Relaxed crystal structures

ZnVN2 (Pna21), relaxed in r2SCAN:
{"group": "Pna2_1", "cell": {"a": 5.546, "b": 6.375, "c": 5.195}, "sites": [["Zn", "4a", 0.0865, 0.6222, 0], ["V", "4a", 0.0791, 0.1237, -0.0023], ["N", "4a", 0.0698, 0.1132, 0.3584], ["N", "4a", 0.0983, 0.6389, 0.3926]]}

ZnCo3N4 (P-43m), relaxed in r2SCAN:
{"group": "P-43m", "cell": {"a": 4.346}, "sites": [["Zn", "1a", 0, 0, 0], ["Co", "3c", 0, 0.5, 0.5], ["N", "4e", 0.2633, 0.2633, 0.2633]]}

Zn9Ti3V4N16 (P-4), relaxed in r2SCAN:
{"group": "P-4", "cell": {"a": 6.443, "c": 8.94}, "sites": [["Zn", "1a", 0, 0, 0], ["Zn", "1b", 0, 0, 0.5], ["Zn", "1d", 0.5, 0.5, 0.5], ["Zn", "2g", 0, 0.5, -0.0049], ["Zn", "4h", 0.2488, 0.752, 0.25], ["Ti", "1c", 0.5, 0.5, 0], ["Ti", "2g", 0, 0.5, 0.5014], ["V", "4h", 0.2501, 0.2488, 0.2477], ["N", "4h", 0.2471, 0.0222, 0.1365], ["N", "4h", 0.7418, 0.5163, 0.127], ["N", "4h", 0.4817, 0.2414, 0.3717], ["N", "4h", 0.0184, 0.2606, 0.3718]]}

ZnCr2TiN2 (P63/mmc), relaxed in r2SCAN:
{"group": "P6_3/mmc", "cell": {"a": 2.927, "c": 17.848}, "sites": [["Ti", "2a", 0, 0, 0], ["Zn", "2b", 0, 0, 0.25], ["Cr", "4f", "1/3", "2/3", 0.1306], ["N", "4f", "1/3", "2/3", 0.5699]]}

Cr2TiN2 (C2/m), relaxed in r2SCAN:
{"group": "C2/m", "cell": {"a": 5.055, "b": 2.946, "c": 7.208, "beta": 105.71}, "sites": [["Cr", "4i", 0.1863, 0, 0.6623], ["Ti", "2a", 0, 0, 0], ["N", "4i", 0.402, 0, 0.1783]]}

Cr2TiN2 (C2/m), no spin, relaxed in r2SCAN:
{"group": "C2/m", "cell": {"a": 4.962, "b": 2.854, "c": 7.072, "beta": 107.21}, "sites": [["Cr", "4i", 0.1763, 0, 0.6566], ["Ti", "2a", 0, 0, 0], ["N", "4i", 0.4123, 0, 0.1864]]}

Zn11Cr4TiN16 (P-4), relaxed in PBEsol:
{"group": "P-4", "cell": {"a": 6.384, "c": 8.781}, "sites": [["Ti", "1a", 0, 0, 0], ["Zn", "1b", 0, 0, 0.5], ["Zn", "1d", 0.5, 0.5, 0.5], ["Zn", "2g", 0, 0.5, 0.0029], ["Zn", "4h", 0.2508, 0.7459, 0.2505], ["Zn", "1c", 0.5, 0.5, 0], ["Zn", "2g", 0, 0.5, 0.5003], ["Cr", "4h", 0.2497, 0.2508, 0.2515], ["N", "4h", 0.2424, 0.0201, 0.1293], ["N", "4h", 0.7489, 0.5273, 0.1357], ["N", "4h", 0.476, 0.2486, 0.364], ["N", "4h", 0.0257, 0.2495, 0.3642]]}

CoTiN (P4/nmm), relaxed in PBEsol:
{"group": "P4/nmm", "origin": 1, "cell": {"a": 2.908, "c": 7.054}, "sites": [["Co", "2c", 0, 0.5, 0.0895], ["N", "2c", 0, 0.5, 0.3619], ["Ti", "2c", 0, 0.5, 0.6587]]}

FeTi3N2 (P63/mmc), relaxed in PBEsol:
{"group": "P6_3/mmc", "cell": {"a": 2.925, "c": 17.297}, "sites": [["Ti", "2a", 0, 0, 0], ["Fe", "2b", 0, 0, 0.25], ["Ti", "4f", "1/3", "2/3", 0.1415], ["N", "4f", "1/3", "2/3", 0.5717]]}

Zn3V2N5 (Cmc21), relaxed in r2SCAN:
{"group": "Cmc2_1", "cell": {"a": 15.889, "b": 5.567, "c": 5.186}, "sites": [["Zn", "4a", 0, 0.3342, 0], ["Zn", "8b", 0.2001, 0.336, 0.0087], ["V", "8b", 0.3991, 0.3391, -0.0061], ["N", "4a", 0, 0.3162, 0.3973], ["N", "8b", 0.1915, 0.3198, 0.3978], ["N", "8b", 0.3995, 0.3509, 0.3564]]}
